Relaxed structures from a DFT study of acetic acid adsorbed on amorphous Si3N4 with 4.3 NH2 and 4.3 NH per nm²

They can include metastable forms and reference structures, such as a clean host or a free molecule. Learned potentials proposed many of the starting structures, and made any amorphous part.

A slab (C2H32N46O2Si31), relaxed in r2SCAN+rVV10 with the first 39 atoms held:
113
Lattice="10.7284 0 0 0.5929 10.8538 0 0 0 30" pbc="T T F"
H 2.188 4.547 5
H 5.754 2.33 5.18
H 10.494 4.261 5.169
H 3.997 7.335 5.398
H 6.981 8.052 5.417
H 3.483 2.948 5.589
H 6.258 10.457 5.727
H 5.228 4.859 5.786
Si 1.007 4.577 5.898
H 1.956 8.568 6.009
H 10.335 1.802 6.179
N 3.734 6.919 6.282
Si 5.192 1.868 6.478
N 3.711 2.662 6.536
N 8.811 6.255 6.483
H 2.967 10.382 6.474
N 5.474 0.144 6.553
H 8.732 0.884 6.606
H 11.187 8.916 6.608
N 0.959 6.191 6.706
Si 7.428 7.49 6.714
N 8.138 0.096 6.828
Si 4.791 5.75 6.882
Si 2.231 7.385 6.867
N 10.335 8.554 7.019
N 1.193 3.546 7.276
Si 10.277 6.88 7.401
N 3.258 10.443 7.433
Si 10.619 2.415 7.501
N 6.178 6.616 7.522
Si 6.697 0.455 7.707
N 6.376 2.136 7.84
Si 2.889 3.427 7.774
Si 9.291 9.658 7.783
Si 8.696 4.95 7.914
N 7.897 8.588 7.904
N 9.094 3.269 7.985
N 3.942 4.813 8.137
N 2.371 7.853 8.543
Si 2.266 0.794 8.617
N 0.546 1.144 8.562
Si 3.488 9.261 8.63
Si 7.493 3.031 8.841
N 9.799 5.965 8.788
N 7.275 4.744 8.892
N 3.083 2.262 8.996
N 4.981 8.625 8.996
Si 6.639 8.92 9.04
Si 6.427 6.204 9.222
N 7.102 10.533 9.338
N 9.647 10.539 9.303
Si 3.928 5.09 9.822
N 3.429 10.556 9.809
Si 10.526 0.274 9.892
Si 1.966 7.072 10.099
N 7.018 7.601 10.12
N 5.01 6.281 10.248
N 2.305 5.346 10.285
N 7.78 2.463 10.46
Si 10.019 5.749 10.451
Si 8.428 10.344 10.497
Si 3.664 2.444 10.618
N 4.648 3.789 10.602
Si 4.718 7.945 10.616
N 0.97 9.681 10.59
N 10.512 4.11 10.817
N 0.385 7.046 10.765
N 3.036 7.994 11.138
N 4.739 1.262 11.234
N 10.479 1.358 11.269
Si 9.409 2.767 11.284
Si 1.44 4.24 11.338
N 8.975 8.869 11.329
Si 4.378 10.705 11.27
Si 10.641 8.581 11.404
H 5.037 4.045 11.502
N 8.709 6.026 11.513
Si 6.447 1.774 11.559
N 2.223 2.706 11.567
Si 7.928 7.529 11.562
N 5.244 9.273 11.607
Si 2.144 9.379 11.824
N 7.378 0.379 11.882
Si 1.266 1.409 12.221
H 8.589 5.333 12.248
N 2.933 10.843 12.313
H 5.815 9.114 12.432
H 7.912 10.701 12.736
N 6.202 2.773 12.912
N 8.987 3.224 12.897
H 1.162 5.933 12.943
N 0.857 8.826 12.86
N 1.508 4.978 12.952
H 6.728 3.602 13.141
N 7.142 7.752 13.079
H 5.276 2.836 13.308
H 8.345 2.613 13.389
H 3.483 7.197 13.435
H 9.823 3.296 13.467
H 2.961 4.805 13.502
H 6.722 6.948 13.546
H 0.966 4.443 13.626
H 0.945 8.19 13.638
H 7.731 8.233 13.747
N 0.794 1.896 13.817
O 3.933 4.549 13.788
H 10.784 1.325 14.213
C 4.653 5.582 14.185
O 5.855 5.47 14.361
C 3.909 6.874 14.39
H 1.574 1.885 14.465
H 4.579 7.642 14.767
H 3.083 6.723 15.089

A slab (C2H32N46O2Si31), relaxed in r2SCAN+rVV10 with the first 39 atoms held:
113
Lattice="10.7284 0 0 0.5929 10.8538 0 0 0 30" pbc="T T F"
H 2.188 4.547 5
H 5.754 2.33 5.18
H 10.494 4.261 5.169
H 3.997 7.335 5.398
H 6.981 8.052 5.417
H 3.483 2.948 5.589
H 6.258 10.457 5.727
H 5.228 4.859 5.786
Si 1.007 4.577 5.898
H 1.956 8.568 6.009
H 10.335 1.802 6.179
N 3.734 6.919 6.282
Si 5.192 1.868 6.478
N 3.711 2.662 6.536
N 8.811 6.255 6.483
H 2.967 10.382 6.474
N 5.474 0.144 6.553
H 8.732 0.884 6.606
H 11.187 8.916 6.608
N 0.959 6.191 6.706
Si 7.428 7.49 6.714
N 8.138 0.096 6.828
Si 4.791 5.75 6.882
Si 2.231 7.385 6.867
N 10.335 8.554 7.019
N 1.193 3.546 7.276
Si 10.277 6.88 7.401
N 3.258 10.443 7.433
Si 10.619 2.415 7.501
N 6.178 6.616 7.522
Si 6.697 0.455 7.707
N 6.376 2.136 7.84
Si 2.889 3.427 7.774
Si 9.291 9.658 7.783
Si 8.696 4.95 7.914
N 7.897 8.588 7.904
N 9.094 3.269 7.985
N 3.942 4.813 8.137
N 2.371 7.853 8.543
Si 2.259 0.795 8.616
N 0.537 1.14 8.567
Si 3.484 9.262 8.629
Si 7.496 3.029 8.841
N 9.803 5.96 8.789
N 7.276 4.742 8.895
N 3.08 2.259 8.992
N 4.977 8.628 9.001
Si 6.637 8.916 9.04
Si 6.422 6.201 9.216
N 7.103 10.529 9.342
N 9.645 10.517 9.319
Si 3.923 5.1 9.82
N 3.418 10.558 9.807
Si 10.525 0.266 9.906
Si 1.959 7.076 10.1
N 7.038 7.588 10.096
N 5.009 6.29 10.244
N 2.293 5.349 10.258
N 7.787 2.459 10.462
Si 10.029 5.748 10.453
Si 8.422 10.329 10.512
Si 3.665 2.452 10.612
N 4.641 3.798 10.596
Si 4.693 7.947 10.617
N 0.957 9.676 10.616
N 10.518 4.114 10.839
N 11.108 7.051 10.768
N 3.027 7.995 11.144
N 4.739 1.265 11.227
N 10.491 1.355 11.282
Si 9.428 2.762 11.287
Si 1.458 4.253 11.349
Si 4.37 10.708 11.262
Si 10.63 8.573 11.433
N 8.951 8.853 11.382
Si 6.446 1.766 11.543
H 5.075 4.026 11.487
N 8.735 6.031 11.534
N 2.231 2.713 11.562
Si 7.901 7.504 11.552
N 5.257 9.281 11.586
Si 2.138 9.371 11.844
N 7.383 0.381 11.896
Si 1.285 1.42 12.236
H 8.542 5.302 12.212
N 2.935 10.838 12.314
H 5.749 9.131 12.46
H 7.855 10.667 12.722
N 6.176 2.839 12.841
N 8.998 3.173 12.923
N 1.586 5.024 12.929
N 0.856 8.814 12.882
H 1.059 5.889 12.988
N 6.977 7.608 13.018
H 6.201 6.965 13.142
H 6.909 3.412 13.226
H 8.545 2.4 13.401
H 5.382 2.696 13.449
H 9.859 3.338 13.44
H 3.105 5.372 13.356
H 0.967 8.163 13.646
H 1.313 4.407 13.689
N 0.87 1.954 13.827
O 4.039 5.597 13.758
H 7.525 7.624 13.868
H 0.265 1.331 14.347
H 1.702 2.135 14.383
C 4.352 4.66 14.64
H 6.428 5.199 14.695
O 3.691 3.654 14.833
C 5.619 4.972 15.391
H 5.896 4.134 16.026
H 5.463 5.861 16.005

A slab (C2H32N46O2Si31), relaxed in r2SCAN+rVV10 with the first 39 atoms held:
113
Lattice="10.7284 0 0 0.5929 10.8538 0 0 0 30" pbc="T T F"
H 2.188 4.547 5
H 5.754 2.33 5.18
H 10.494 4.261 5.169
H 3.997 7.335 5.398
H 6.981 8.052 5.417
H 3.483 2.948 5.589
H 6.258 10.457 5.727
H 5.228 4.859 5.786
Si 1.007 4.577 5.898
H 1.956 8.568 6.009
H 10.335 1.802 6.179
N 3.734 6.919 6.282
Si 5.192 1.868 6.478
N 3.711 2.662 6.536
N 8.811 6.255 6.483
H 2.967 10.382 6.474
N 5.474 0.144 6.553
H 8.732 0.884 6.606
H 11.187 8.916 6.608
N 0.959 6.191 6.706
Si 7.428 7.49 6.714
N 8.138 0.096 6.828
Si 4.791 5.75 6.882
Si 2.231 7.385 6.867
N 10.335 8.554 7.019
N 1.193 3.546 7.276
Si 10.277 6.88 7.401
N 3.258 10.443 7.433
Si 10.619 2.415 7.501
N 6.178 6.616 7.522
Si 6.697 0.455 7.707
N 6.376 2.136 7.84
Si 2.889 3.427 7.774
Si 9.291 9.658 7.783
Si 8.696 4.95 7.914
N 7.897 8.588 7.904
N 9.094 3.269 7.985
N 3.942 4.813 8.137
N 2.371 7.853 8.543
Si 2.268 0.795 8.617
N 0.547 1.143 8.56
Si 3.488 9.26 8.632
Si 7.494 3.031 8.839
N 9.799 5.967 8.783
N 7.277 4.744 8.896
N 3.08 2.267 9.003
N 4.982 8.626 8.998
Si 6.638 8.92 9.04
Si 6.422 6.204 9.217
N 7.105 10.533 9.342
N 9.649 10.536 9.306
Si 3.924 5.091 9.823
N 3.433 10.561 9.808
Si 10.53 0.27 9.892
Si 1.974 7.072 10.107
N 7.019 7.598 10.116
N 5.008 6.282 10.233
N 2.305 5.342 10.298
Si 10.034 5.75 10.438
N 7.782 2.462 10.459
Si 8.433 10.341 10.502
Si 3.662 2.448 10.626
N 4.647 3.793 10.611
Si 4.718 7.94 10.623
N 0.972 9.685 10.6
N 10.515 4.105 10.787
N 0.391 7.046 10.76
N 3.043 8 11.137
N 4.741 1.265 11.242
N 10.485 1.362 11.264
Si 9.422 2.77 11.265
N 8.979 8.864 11.338
Si 4.381 10.702 11.267
Si 1.435 4.241 11.354
Si 10.65 8.577 11.416
H 5.025 4.083 11.506
N 8.745 6.037 11.522
Si 7.932 7.523 11.55
Si 6.447 1.773 11.553
N 2.231 2.708 11.593
N 5.247 9.273 11.61
Si 2.146 9.368 11.835
N 7.382 0.382 11.889
Si 1.268 1.396 12.226
H 8.55 5.306 12.199
N 2.942 10.837 12.315
H 5.89 9.15 12.388
H 7.893 10.685 12.731
N 6.209 2.793 12.907
N 8.997 3.231 12.884
N 0.865 8.809 12.87
N 1.357 4.906 12.993
N 7.091 7.71 13.041
H 6.78 3.6 13.1
H 0.548 5.513 13.105
H 5.286 2.871 13.303
H 6.382 7.018 13.294
H 8.424 2.569 13.394
H 9.832 3.39 13.437
H 1.241 4.132 13.647
H 1.024 8.11 13.583
H 2.367 5.893 13.728
O 4.753 6.043 13.676
N 0.778 1.817 13.836
H 7.709 7.86 13.828
H 10.679 1.316 14.139
O 2.707 6.652 14.35
C 4.013 6.793 14.298
H 4.404 8.868 14.41
H 1.508 1.633 14.515
C 4.485 7.996 15.066
H 5.524 7.884 15.363
H 3.85 8.171 15.932

A slab (C2H32N46O2Si31), relaxed in r2SCAN+rVV10 with the first 39 atoms held:
113
Lattice="10.7284 0 0 0.5929 10.8538 0 0 0 30" pbc="T T F"
H 2.188 4.547 5
H 5.754 2.33 5.18
H 10.494 4.261 5.169
H 3.997 7.335 5.398
H 6.981 8.052 5.417
H 3.483 2.948 5.589
H 6.258 10.457 5.727
H 5.228 4.859 5.786
Si 1.007 4.577 5.898
H 1.956 8.568 6.009
H 10.335 1.802 6.179
N 3.734 6.919 6.282
Si 5.192 1.868 6.478
N 3.711 2.662 6.536
N 8.811 6.255 6.483
H 2.967 10.382 6.474
N 5.474 0.144 6.553
H 8.732 0.884 6.606
H 11.187 8.916 6.608
N 0.959 6.191 6.706
Si 7.428 7.49 6.714
N 8.138 0.096 6.828
Si 4.791 5.75 6.882
Si 2.231 7.385 6.867
N 10.335 8.554 7.019
N 1.193 3.546 7.276
Si 10.277 6.88 7.401
N 3.258 10.443 7.433
Si 10.619 2.415 7.501
N 6.178 6.616 7.522
Si 6.697 0.455 7.707
N 6.376 2.136 7.84
Si 2.889 3.427 7.774
Si 9.291 9.658 7.783
Si 8.696 4.95 7.914
N 7.897 8.588 7.904
N 9.094 3.269 7.985
N 3.942 4.813 8.137
N 2.371 7.853 8.543
Si 2.259 0.795 8.616
N 0.537 1.139 8.567
Si 3.484 9.262 8.629
Si 7.496 3.029 8.841
N 9.803 5.96 8.789
N 7.276 4.742 8.895
N 3.08 2.259 8.993
N 4.978 8.628 9.001
Si 6.637 8.916 9.04
Si 6.422 6.201 9.216
N 7.103 10.529 9.342
N 9.645 10.517 9.319
Si 3.924 5.1 9.82
N 3.418 10.558 9.808
Si 10.526 0.266 9.906
Si 1.959 7.076 10.1
N 7.038 7.588 10.096
N 5.009 6.29 10.245
N 2.294 5.35 10.258
N 7.788 2.458 10.462
Si 10.028 5.748 10.453
Si 8.422 10.329 10.511
Si 3.665 2.452 10.612
N 4.642 3.798 10.596
Si 4.693 7.947 10.617
N 0.957 9.675 10.616
N 10.518 4.114 10.839
N 11.108 7.05 10.768
N 3.027 7.995 11.144
N 4.739 1.265 11.227
N 10.492 1.355 11.282
Si 9.428 2.761 11.287
Si 1.458 4.254 11.349
Si 4.37 10.708 11.262
Si 10.63 8.573 11.433
N 8.952 8.853 11.382
Si 6.446 1.765 11.543
H 5.075 4.026 11.486
N 8.734 6.031 11.534
N 2.231 2.713 11.562
Si 7.901 7.504 11.552
N 5.256 9.281 11.586
Si 2.138 9.371 11.844
N 7.383 0.381 11.896
Si 1.285 1.421 12.236
H 8.542 5.301 12.212
N 2.935 10.838 12.314
H 5.751 9.13 12.459
H 7.856 10.666 12.722
N 6.175 2.838 12.841
N 8.998 3.171 12.924
N 1.586 5.025 12.929
N 0.856 8.814 12.882
H 1.061 5.893 12.984
N 6.978 7.61 13.019
H 6.203 6.967 13.145
H 6.908 3.41 13.227
H 8.543 2.397 13.399
H 5.383 2.69 13.449
H 9.86 3.332 13.441
H 3.099 5.365 13.361
H 0.967 8.164 13.646
H 1.306 4.41 13.688
N 0.872 1.956 13.826
O 4.036 5.581 13.765
H 7.527 7.63 13.868
H 0.27 1.332 14.35
H 1.704 2.144 14.38
C 4.345 4.637 14.638
H 6.42 5.185 14.699
O 3.676 3.635 14.826
C 5.615 4.932 15.391
H 5.897 4.077 15.999
H 5.455 5.801 16.032

A slab (H28N46Si31), relaxed in r2SCAN+rVV10 with the first 39 atoms held:
105
Lattice="10.7284 0 0 0.5929 10.8538 0 0 0 26" pbc="T T F"
H 2.188 4.547 5
H 5.754 2.33 5.18
H 10.494 4.261 5.169
H 3.997 7.335 5.398
H 6.981 8.052 5.417
H 3.483 2.948 5.589
H 6.258 10.457 5.727
H 5.228 4.859 5.786
Si 1.007 4.577 5.898
H 1.956 8.568 6.009
H 10.335 1.802 6.179
N 3.734 6.919 6.282
Si 5.192 1.868 6.478
N 3.711 2.662 6.536
N 8.811 6.255 6.483
H 2.967 10.382 6.474
N 5.474 0.144 6.553
H 8.732 0.884 6.606
H 11.187 8.916 6.608
N 0.959 6.191 6.706
Si 7.428 7.49 6.714
N 8.138 0.096 6.828
Si 4.791 5.75 6.882
Si 2.231 7.385 6.867
N 10.335 8.554 7.019
N 1.193 3.546 7.276
Si 10.277 6.88 7.401
N 3.258 10.443 7.433
Si 10.619 2.415 7.501
N 6.178 6.616 7.522
Si 6.697 0.455 7.707
N 6.376 2.136 7.84
Si 2.889 3.427 7.774
Si 9.291 9.658 7.783
Si 8.696 4.95 7.914
N 7.897 8.588 7.904
N 9.094 3.269 7.985
N 3.942 4.813 8.137
N 2.371 7.853 8.543
Si 2.261 0.795 8.616
N 0.538 1.137 8.561
Si 3.485 9.261 8.629
Si 7.496 3.029 8.838
N 9.803 5.959 8.787
N 7.274 4.74 8.891
N 3.076 2.261 8.996
N 4.979 8.626 8.999
Si 6.638 8.917 9.039
Si 6.423 6.199 9.215
N 7.101 10.531 9.344
N 9.644 10.519 9.316
Si 3.917 5.099 9.822
N 3.425 10.559 9.807
Si 10.524 0.268 9.898
Si 1.962 7.07 10.101
N 7.038 7.588 10.097
N 5.012 6.284 10.248
N 2.291 5.348 10.265
N 7.788 2.46 10.458
Si 10.04 5.742 10.45
Si 8.423 10.338 10.51
Si 3.652 2.448 10.62
N 4.631 3.794 10.596
Si 4.699 7.945 10.615
N 0.963 9.683 10.612
N 10.531 4.113 10.833
N 11.108 7.057 10.759
N 3.032 7.994 11.142
N 4.74 1.269 11.238
N 10.479 1.355 11.27
Si 9.434 2.774 11.275
Si 4.377 10.706 11.261
Si 1.47 4.264 11.397
Si 10.635 8.577 11.423
N 8.957 8.863 11.376
Si 6.448 1.776 11.541
H 5.078 4.028 11.475
N 8.729 6.023 11.514
Si 7.919 7.507 11.541
N 2.223 2.694 11.58
N 5.263 9.278 11.585
Si 2.144 9.368 11.839
N 7.384 0.391 11.898
Si 1.269 1.398 12.224
H 8.585 5.321 12.231
N 2.944 10.832 12.316
H 5.762 9.12 12.454
H 7.845 10.671 12.719
N 6.191 2.854 12.842
N 9.002 3.198 12.908
N 0.858 8.814 12.877
N 1.62 4.982 12.953
N 7.03 7.631 13.032
H 1.311 5.937 13.061
H 6.902 3.476 13.191
H 6.375 6.884 13.235
H 8.555 2.44 13.413
H 5.352 2.802 13.395
H 9.849 3.422 13.423
H 0.963 8.148 13.627
H 1.361 4.415 13.748
N 0.785 1.829 13.832
H 7.617 7.768 13.845
H 10.739 1.272 14.174
H 1.544 1.731 14.496

The free adsorbate (C2H4O2), relaxed in r2SCAN+rVV10:
8
C2H4O2
C -0.155 0.768 0.188
C 0.607 -0.515 -0.016
O 1.776 -0.662 0.193
O -0.133 -1.56 -0.478
H -0.578 1.112 -0.759
H 0.513 1.529 0.579
H -0.981 0.617 0.886
H -1.05 -1.289 -0.594
